Relaxed structures from a DFT study of Si on Al's site at the threading mixed (a+c) dislocation in AlN (P63mc)

They can include metastable forms and reference structures, such as a clean host or a free molecule. Learned potentials proposed many of the starting structures, and made any amorphous part.

The defect in the dipole's cell (Al335N336Si, charge -1), relaxed in r2SCAN:
672
Lattice="18.421 -18.8895 1.8583 18.7425 18.8895 -2.6399 0 0 9.9566" pbc="T T T"
N 22.892 11.658 -1.552
N 16.711 11.734 -1.479
Al 27.497 7.234 -1.415
N 19.83 11.698 -1.433
N 15.307 14.48 -1.379
Al 25.942 9.854 -1.275
N 18.46 14.418 -1.256
N 21.548 14.378 -1.287
Al 26.079 4.575 -1.055
Al 24.443 7.207 -1.086
Al 13.501 9.942 -1.148
Al 15.115 7.204 -0.998
Al 22.878 9.873 -1.006
Al 24.459 12.521 -1.025
N 17.298 17.148 -0.97
N 20.379 17.098 -0.98
Al 18.266 7.214 -0.886
Al 21.375 7.202 -0.915
Al 16.658 9.918 -0.945
Al 19.789 9.896 -0.897
Al 15.142 12.647 -0.941
Al 27.877 2.009 -0.779
Al 16.841 4.516 -0.796
Al 19.967 4.519 -0.769
Al 23.047 4.52 -0.845
Al 18.296 12.601 -0.803
Al 21.402 12.571 -0.829
Al 24.843 1.848 -0.673
Al 34.431 1.017 -0.644
Al 18.688 1.82 -0.575
Al 21.774 1.819 -0.599
Al 16.941 15.333 -0.612
Al 20.055 15.286 -0.584
Al 29.622 -0.506 -0.545
Al 31.202 1.607 -0.509
Al 23.603 -0.88 -0.377
Al 26.683 -0.809 -0.391
N 31.849 4.784 -0.266
Al 18.886 18.012 -0.283
Al 25.468 -3.565 -0.1
Al 9.436 0.451 -0.068
Al 33.366 3.74 -0.083
N 30.386 -4.303 -0.017
N 7.092 4.413 -0.011
Al 28.656 -3.456 0.118
Al 6.543 0.776 0.054
Al 3.479 0.868 0.06
Al 27.196 -6.246 0.195
Al 13.182 -3.679 0.237
N 29.018 4.692 0.309
N 8.837 7.098 0.309
Al 5.421 3.536 0.389
N 10.375 4.268 0.486
N 27.446 7.26 0.466
N 10.41 9.913 0.465
Al 30.359 -6.132 0.551
N 8.714 -4.667 0.63
Al 8.616 3.432 0.605
Si 30.503 3.774 0.551
N 25.898 9.886 0.61
Al 11.77 -6.371 0.708
Al 7.194 6.206 0.706
N 11.968 7.113 0.659
N 7.171 -7.276 0.787
N 26.074 4.562 0.825
N 24.422 7.212 0.801
N 13.524 9.94 0.769
N 32.647 -1.638 0.896
Al 29.038 6.426 0.888
N 15.131 7.19 0.915
N 22.853 9.889 0.886
N 24.41 12.562 0.863
Al 10.258 -9.018 0.972
Al 10.269 -3.88 0.996
N 13.682 4.41 0.968
N 23.058 4.508 1.048
Al 10.364 6.123 1.048
N 18.275 7.207 1.018
N 21.372 7.201 0.982
Al 27.474 9.012 1.037
N 16.668 9.92 0.963
N 19.782 9.904 1.003
N 15.159 12.66 0.969
Al 32.235 -3.436 1.077
N 27.951 1.957 1.102
N 16.861 4.494 1.112
N 19.983 4.505 1.131
N 18.286 12.618 1.101
N 21.371 12.597 1.067
Al 8.743 -6.416 1.199
N 5.815 -4.576 1.162
N 24.876 1.825 1.224
Al 11.941 8.973 1.202
N 29.558 -0.555 1.332
N 34.531 1.025 1.252
N 12.503 1.611 1.334
N 15.611 1.763 1.319
N 18.708 1.801 1.328
N 21.797 1.802 1.301
Al 25.996 6.346 1.3
N 20.01 15.318 1.317
N 16.904 15.353 1.294
N 31.537 1.187 1.372
Al 27.656 3.748 1.372
Al 13.56 6.258 1.422
Al 24.413 8.984 1.366
Al 13.519 11.783 1.362
N 7.79 -1.969 1.498
N 20.533 -0.907 1.538
N 23.614 -0.9 1.522
N 26.671 -0.84 1.501
Al 12.164 3.439 1.546
Al 22.939 6.305 1.541
Al 15.079 9.022 1.461
Al 22.908 11.653 1.536
N 4.717 -1.837 1.602
N 11.323 -1.327 1.637
N 14.358 -0.993 1.64
N 17.447 -0.916 1.575
Al 34.243 -0.799 1.588
Al 24.638 3.633 1.636
Al 16.72 6.315 1.599
Al 19.847 6.311 1.634
Al 18.225 9.012 1.581
Al 21.336 8.99 1.55
Al 16.693 11.724 1.592
Al 19.826 11.688 1.646
N 18.846 18.051 1.617
N 22.315 -14.389 1.713
N 19.193 -14.336 1.727
Al 7.375 -3.751 1.725
N 22.354 -3.618 1.743
Al 15.328 3.583 1.721
Al 15.257 14.451 1.684
N 19.254 -3.611 1.762
N 25.486 -3.594 1.809
Al 31.316 -0.588 1.77
N 9.412 0.483 1.794
Al 18.461 3.615 1.778
Al 21.564 3.612 1.753
N 33.394 3.765 1.775
Al 18.432 14.394 1.817
Al 21.532 14.357 1.796
Al 18.812 -17.971 1.941
N 16.128 -14.253 1.882
N 20.93 -11.685 1.876
N 24.079 -11.737 1.936
N 22.553 -9.019 1.942
N 20.947 -6.315 1.884
N 24.072 -6.321 1.925
N 16.182 -3.629 1.87
N 6.554 0.816 1.944
Al 23.387 0.919 1.939
Al 26.499 0.997 1.862
Al 29.666 1.426 1.867
N 17.835 -11.637 1.973
N 19.435 -8.987 1.964
N 17.852 -6.301 1.967
Al 4.382 -3.646 1.976
N 28.674 -3.483 2.017
Al 14.131 0.836 2.015
N 3.507 0.896 1.959
Al 17.205 0.9 1.996
Al 20.293 0.908 1.979
Al 33.064 1.963 2.03
N 16.352 -8.964 2.132
N 25.698 -9.029 2.065
N 27.222 -6.265 2.105
N 13.157 -3.752 2.105
Al 17.268 17.123 2.096
Al 20.348 17.073 2.094
Al 20.716 -15.297 2.212
N 14.774 -11.573 2.24
N 14.785 -6.331 2.188
Al 19.029 -1.799 2.215
Al 22.115 -1.798 2.19
Al 25.209 -1.759 2.2
Al 28.301 -1.625 2.185
Al 11.171 0.523 2.181
Al 17.634 -15.252 2.29
Al 15.955 -1.82 2.288
Al 9.487 -1.494 2.336
Al 6.335 -1.02 2.278
Al 3.228 -0.925 2.33
N 5.448 3.571 2.297
N 30.411 3.742 2.309
Al 22.47 -12.618 2.428
N 13.272 -8.953 2.448
Al 20.826 -4.504 2.385
Al 23.948 -4.495 2.409
Al 12.904 -1.964 2.399
Al 19.367 -12.581 2.452
Al 20.985 -9.902 2.517
Al 19.412 -7.196 2.531
Al 22.514 -7.21 2.502
N 30.408 -6.145 2.472
Al 17.75 -4.501 2.46
N 8.631 3.434 2.495
Al 16.307 -12.525 2.637
Al 17.903 -9.874 2.621
Al 24.108 -9.93 2.562
Al 25.655 -7.194 2.609
N 11.717 -6.332 2.588
Al 27.127 -4.41 2.556
N 7.223 6.224 2.615
N 11.719 -11.552 2.658
Al 16.352 -7.193 2.696
Al 14.725 -4.544 2.657
Al 8.186 1.591 2.651
Al 5.102 1.741 2.655
Al 2.018 1.8 2.656
Al 31.947 4.597 2.726
Al 27.249 -9.947 2.757
N 10.143 -3.653 2.766
N 28.973 6.363 2.767
Al 14.847 -9.835 2.88
N 10.201 -8.977 2.853
Al 28.804 -7.12 2.869
N 27.429 8.982 2.921
Al 13.29 -12.42 3.049
Al 13.301 -7.195 3.012
N 32.169 -3.462 2.96
N 10.42 6.124 2.971
N 8.686 -6.354 3.079
Al 11.705 -4.545 3.103
Al 30.427 -4.299 3.064
Al 7.094 4.374 3.051
N 11.975 8.959 3.118
N 27.55 3.681 3.238
N 25.938 6.314 3.187
Al 11.788 -9.826 3.264
N 13.588 6.242 3.333
N 24.374 8.969 3.256
N 13.545 11.79 3.279
Al 10.262 -7.237 3.45
N 12.145 3.45 3.438
Al 29.141 4.603 3.425
N 22.896 6.282 3.435
Al 8.807 7.088 3.37
N 15.097 9.019 3.372
N 21.316 8.984 3.447
N 22.891 11.659 3.426
N 34.213 -0.768 3.487
N 24.568 3.595 3.528
N 16.716 6.301 3.504
N 19.822 6.295 3.534
N 18.223 9.012 3.484
Al 10.383 9.913 3.527
N 16.706 11.744 3.501
N 19.828 11.701 3.546
N 7.278 -3.663 3.592
N 15.306 3.562 3.628
Al 10.422 4.297 3.572
Al 27.501 7.23 3.564
N 15.296 14.509 3.603
Al 8.832 -4.621 3.748
N 31.268 -0.6 3.652
N 18.425 3.59 3.682
N 21.513 3.581 3.652
Al 11.951 7.127 3.719
Al 25.942 9.853 3.704
N 18.457 14.425 3.723
N 21.547 14.38 3.692
N 18.855 -17.947 3.842
N 23.331 0.88 3.84
N 26.43 0.949 3.765
N 29.544 1.328 3.764
Al 13.501 9.946 3.83
Al 7.218 -7.257 3.885
N 4.318 -3.601 3.868
N 14.104 0.801 3.911
N 17.168 0.867 3.895
N 20.246 0.874 3.88
N 33.034 2.038 3.909
Al 26.093 4.578 3.923
Al 24.445 7.207 3.892
Al 32.636 -1.667 3.988
Al 13.66 4.454 4.029
Al 15.116 7.205 3.98
Al 16.656 9.923 4.033
Al 22.878 9.873 3.973
Al 24.458 12.521 3.954
Al 15.136 12.662 4.038
N 20.376 17.102 3.998
N 17.291 17.166 4.004
N 20.743 -15.269 4.116
N 18.985 -1.833 4.115
N 22.072 -1.832 4.092
N 25.166 -1.802 4.103
N 28.24 -1.696 4.081
N 11.153 0.554 4.057
Al 23.052 4.519 4.132
Al 18.265 7.215 4.092
Al 21.375 7.203 4.064
Al 19.788 9.898 4.081
Al 21.401 12.572 4.149
N 17.666 -15.224 4.186
N 15.913 -1.859 4.185
N 9.427 -1.383 4.239
N 6.278 -0.965 4.181
N 3.178 -0.88 4.231
Al 31.402 1.215 4.238
Al 27.904 2.024 4.174
Al 16.842 4.516 4.182
Al 19.969 4.519 4.209
Al 18.295 12.606 4.177
N 19.372 -12.559 4.349
N 22.485 -12.594 4.331
Al 5.827 -4.597 4.259
N 20.794 -4.527 4.285
N 23.927 -4.52 4.316
N 12.883 -2.019 4.278
Al 34.476 0.98 4.343
Al 24.859 1.849 4.297
N 20.981 -9.893 4.417
N 19.387 -7.204 4.427
N 22.504 -7.218 4.407
N 17.706 -4.529 4.354
Al 29.572 -0.508 4.433
Al 12.504 1.676 4.404
Al 15.596 1.794 4.393
Al 18.689 1.82 4.404
Al 21.779 1.82 4.378
Al 16.942 15.346 4.368
Al 20.055 15.288 4.395
N 16.3 -12.509 4.524
N 17.882 -9.867 4.513
N 24.118 -9.925 4.47
N 25.662 -7.209 4.522
N 14.663 -4.58 4.542
N 27.116 -4.45 4.472
N 8.136 1.654 4.543
Al 17.365 -17.04 4.567
N 16.308 -7.208 4.586
Al 7.736 -2.042 4.597
Al 20.515 -0.888 4.616
Al 23.598 -0.878 4.602
Al 26.667 -0.802 4.59
N 1.976 1.843 4.557
N 5.062 1.788 4.556
N 31.832 4.639 4.612
N 27.276 -9.958 4.674
Al 4.684 -1.868 4.678
Al 11.291 -1.211 4.732
Al 14.344 -0.951 4.716
Al 17.432 -0.892 4.652
Al 18.885 18.015 4.7
Al 19.236 -14.373 4.807
Al 22.337 -14.418 4.786
N 14.806 -9.851 4.768
N 28.833 -7.143 4.787
Al 19.241 -3.594 4.841
Al 22.337 -3.598 4.816
N 13.256 -12.479 4.917
N 13.243 -7.226 4.896
Al 25.465 -3.563 4.877
Al 9.437 0.452 4.91
Al 33.391 3.694 4.854
Al 16.204 -14.313 4.971
Al 20.944 -11.699 4.954
Al 24.074 -11.748 5.005
Al 19.444 -8.988 5.045
Al 22.547 -9.016 5.016
Al 20.94 -6.302 4.961
Al 24.056 -6.304 4.997
N 11.621 -4.627 4.972
N 30.373 -4.295 4.952
Al 16.181 -3.605 4.955
Al 6.543 0.776 5.033
Al 3.482 0.867 5.039
N 7.092 4.413 4.967
Al 17.867 -11.659 5.058
N 11.743 -9.865 5.146
Al 25.678 -9.026 5.132
Al 17.856 -6.292 5.051
Al 28.649 -3.455 5.093
Al 16.374 -8.974 5.224
Al 27.195 -6.243 5.173
Al 13.182 -3.68 5.217
Al 14.827 -11.626 5.344
N 10.205 -7.272 5.329
Al 14.805 -6.317 5.283
N 29.029 4.591 5.298
N 8.837 7.098 5.288
Al 5.423 3.536 5.368
N 27.456 7.235 5.441
N 10.41 9.913 5.444
Al 13.315 -8.98 5.544
Al 30.357 -6.123 5.528
N 10.375 4.268 5.464
N 8.714 -4.665 5.609
Al 8.617 3.432 5.583
N 11.968 7.113 5.637
N 25.906 9.876 5.589
Al 11.769 -6.37 5.688
Al 30.589 3.74 5.726
Al 7.195 6.207 5.684
N 13.524 9.942 5.747
Al 11.795 -11.619 5.766
N 7.171 -7.276 5.766
N 26.07 4.553 5.805
Al 29.038 6.359 5.849
N 24.425 7.208 5.779
N 24.413 12.558 5.841
N 32.646 -1.577 5.893
N 13.682 4.41 5.947
N 15.131 7.191 5.893
N 16.667 9.922 5.94
N 22.855 9.888 5.865
N 15.158 12.669 5.946
Al 10.259 -9.018 5.953
Al 10.269 -3.879 5.978
N 23.055 4.506 6.025
Al 10.364 6.124 6.027
N 18.275 7.207 5.996
N 21.373 7.2 5.96
Al 27.482 8.993 6.012
N 19.782 9.905 5.981
N 21.372 12.597 6.046
N 5.814 -4.575 6.141
Al 32.238 -3.395 6.089
N 31.353 1.464 6.139
N 27.921 1.933 6.06
N 16.861 4.494 6.09
N 19.983 4.505 6.109
N 18.285 12.622 6.079
Al 8.742 -6.415 6.179
N 24.871 1.82 6.197
Al 11.941 8.973 6.179
N 29.565 -0.578 6.291
N 34.458 1.049 6.253
N 12.503 1.611 6.312
N 15.611 1.763 6.297
N 18.708 1.801 6.306
N 21.795 1.802 6.278
Al 25.998 6.338 6.28
Al 24.415 8.981 6.344
Al 13.52 11.785 6.339
N 20.011 15.321 6.296
N 16.906 15.365 6.272
Al 27.644 3.723 6.352
Al 13.56 6.258 6.4
Al 15.079 9.023 6.439
N 17.319 -16.997 6.47
N 7.789 -1.968 6.477
N 20.533 -0.908 6.517
N 23.615 -0.902 6.502
N 26.679 -0.845 6.488
Al 12.164 3.439 6.524
Al 22.939 6.304 6.518
Al 21.336 8.99 6.528
Al 22.909 11.652 6.514
N 4.716 -1.835 6.58
N 11.321 -1.329 6.616
N 14.357 -0.994 6.619
N 17.447 -0.917 6.553
Al 34.251 -0.786 6.597
Al 24.631 3.629 6.613
Al 16.72 6.315 6.577
Al 19.847 6.311 6.612
Al 18.225 9.013 6.558
Al 16.692 11.727 6.569
Al 19.826 11.689 6.624
N 18.848 18.055 6.598
N 22.318 -14.389 6.691
N 19.199 -14.339 6.705
Al 7.375 -3.75 6.704
N 19.252 -3.613 6.74
N 22.353 -3.619 6.721
Al 31.317 -0.495 6.735
Al 15.328 3.583 6.699
Al 21.562 3.611 6.731
N 33.362 3.806 6.732
Al 15.258 14.462 6.666
N 16.181 -3.632 6.849
N 25.486 -3.597 6.786
N 9.411 0.483 6.773
Al 18.46 3.614 6.756
Al 18.431 14.399 6.796
Al 21.533 14.357 6.774
Al 18.824 -17.979 6.922
N 16.145 -14.269 6.857
N 20.931 -11.686 6.854
N 24.079 -11.737 6.914
N 19.433 -8.989 6.942
N 22.552 -9.019 6.92
N 17.848 -6.305 6.946
N 20.945 -6.316 6.862
N 24.071 -6.322 6.903
N 6.552 0.817 6.923
N 3.5 0.897 6.938
Al 23.382 0.917 6.919
Al 26.472 0.988 6.856
Al 29.515 1.283 6.856
N 17.833 -11.643 6.95
N 25.698 -9.029 7.043
Al 4.382 -3.645 6.954
N 28.671 -3.487 6.992
Al 14.131 0.835 6.993
Al 17.204 0.899 6.974
Al 20.292 0.907 6.957
Al 32.966 2.028 7.036
N 16.345 -8.977 7.112
N 27.222 -6.266 7.083
N 13.156 -3.756 7.083
Al 17.269 17.133 7.087
Al 20.349 17.076 7.075
Al 20.72 -15.298 7.192
N 14.765 -11.613 7.227
N 14.783 -6.337 7.167
Al 19.028 -1.801 7.194
Al 22.116 -1.8 7.17
Al 25.211 -1.765 7.182
Al 28.31 -1.64 7.188
Al 11.171 0.523 7.16
Al 17.648 -15.26 7.271
Al 15.955 -1.822 7.267
Al 9.485 -1.489 7.314
Al 6.333 -1.02 7.257
Al 3.227 -0.925 7.31
N 5.446 3.571 7.276
Al 19.369 -12.582 7.43
Al 22.471 -12.618 7.406
N 13.27 -8.97 7.426
Al 17.749 -4.504 7.438
Al 20.825 -4.505 7.364
Al 23.947 -4.496 7.388
Al 12.903 -1.966 7.378
Al 20.985 -9.902 7.495
Al 24.108 -9.93 7.541
Al 19.411 -7.198 7.509
Al 22.514 -7.21 7.481
N 30.408 -6.142 7.451
Al 27.126 -4.413 7.537
N 8.63 3.434 7.473
N 30.438 3.744 7.504
Al 16.314 -12.541 7.618
N 11.731 -11.602 7.64
Al 17.901 -9.879 7.599
Al 25.654 -7.195 7.588
N 11.718 -6.34 7.566
Al 14.724 -4.549 7.636
Al 8.185 1.591 7.63
Al 5.098 1.741 7.634
Al 2.008 1.802 7.636
N 7.223 6.224 7.594
Al 27.249 -9.947 7.736
Al 16.349 -7.201 7.675
N 10.145 -3.66 7.748
N 28.961 6.369 7.73
N 10.21 -8.997 7.833
Al 28.804 -7.119 7.846
Al 31.956 4.649 7.806
Al 14.839 -9.861 7.858
N 10.42 6.123 7.949
N 27.428 8.983 7.897
Al 13.286 -12.526 7.993
Al 13.3 -7.208 7.99
Al 30.433 -4.3 8.049
N 32.164 -3.446 7.952
Al 7.093 4.374 8.029
N 8.69 -6.363 8.057
Al 11.706 -4.553 8.082
N 11.975 8.957 8.096
Al 11.793 -9.863 8.241
N 27.53 3.666 8.222
N 25.936 6.313 8.167
N 24.374 8.968 8.234
N 13.587 6.241 8.311
Al 8.807 7.087 8.348
N 13.547 11.783 8.257
Al 10.265 -7.251 8.426
N 12.145 3.449 8.417
Al 29.094 4.621 8.403
N 22.895 6.282 8.413
N 15.098 9.016 8.35
N 21.316 8.983 8.425
N 34.227 -0.744 8.483
N 24.557 3.592 8.506
Al 10.422 4.297 8.55
N 16.716 6.3 8.482
N 19.822 6.294 8.512
N 18.224 9.009 8.462
Al 10.383 9.911 8.506
N 7.279 -3.666 8.57
N 31.309 -0.47 8.578
N 15.305 3.562 8.606
N 21.509 3.581 8.63
Al 8.832 -4.627 8.725
N 29.416 1.21 8.692
N 18.424 3.589 8.66
Al 11.951 7.126 8.697
N 18.833 -17.943 8.824
N 4.319 -3.602 8.846
N 23.321 0.877 8.82
N 26.398 0.943 8.756
Al 7.221 -7.264 8.862
N 14.104 0.801 8.889
N 17.167 0.866 8.873
N 20.243 0.873 8.858
N 32.976 2.108 8.916
Al 32.616 -1.591 8.967
N 11.153 0.555 9.035
Al 13.659 4.453 9.007
N 20.738 -15.268 9.095
N 18.986 -1.833 9.093
N 22.074 -1.834 9.07
N 25.173 -1.808 9.082
N 28.269 -1.715 9.079
N 17.653 -15.221 9.166
Al 5.828 -4.6 9.237
N 15.913 -1.859 9.163
N 9.428 -1.383 9.217
N 6.279 -0.967 9.159
N 3.179 -0.88 9.21
N 19.371 -12.558 9.326
N 22.484 -12.595 9.309
N 17.707 -4.528 9.332
N 20.795 -4.527 9.264
N 23.928 -4.521 9.295
N 12.884 -2.019 9.257
N 20.981 -9.893 9.395
N 24.118 -9.926 9.449
N 19.387 -7.204 9.405
N 22.504 -7.218 9.385
Al 12.504 1.676 9.383
Al 15.595 1.794 9.371
N 16.302 -12.504 9.504
N 17.883 -9.866 9.492
N 25.662 -7.211 9.501
N 14.664 -4.58 9.52
N 27.119 -4.455 9.453
N 8.136 1.653 9.521
N 1.971 1.845 9.534
N 5.061 1.787 9.533
Al 17.336 -17.032 9.553
N 16.309 -7.206 9.563
Al 7.736 -2.044 9.575
Al 17.432 -0.892 9.63
Al 20.517 -0.889 9.594
N 27.276 -9.959 9.652
N 14.807 -9.845 9.741
Al 4.685 -1.869 9.657
Al 11.291 -1.21 9.71
Al 14.345 -0.951 9.694
Al 19.228 -14.372 9.787
Al 22.334 -14.418 9.765
N 28.834 -7.145 9.765
Al 19.242 -3.594 9.819
Al 22.338 -3.599 9.795
Al 16.187 -14.307 9.949
N 13.257 -12.477 9.876
Al 20.943 -11.699 9.932
N 13.244 -7.226 9.874
Al 20.94 -6.302 9.94
Al 16.182 -3.604 9.933
Al 17.868 -11.657 10.038
Al 24.073 -11.749 9.983
Al 19.445 -8.987 10.023
Al 22.547 -9.016 9.994
Al 17.857 -6.291 10.029
Al 24.056 -6.305 9.976
N 11.623 -4.628 9.951
N 11.745 -9.866 10.121
Al 25.678 -9.027 10.11
Al 16.375 -8.97 10.199
Al 14.823 -11.616 10.31
N 10.207 -7.273 10.306
Al 14.806 -6.316 10.26
Al 13.315 -8.979 10.52
Al 11.788 -11.619 10.735
N 17.304 -16.985 11.446
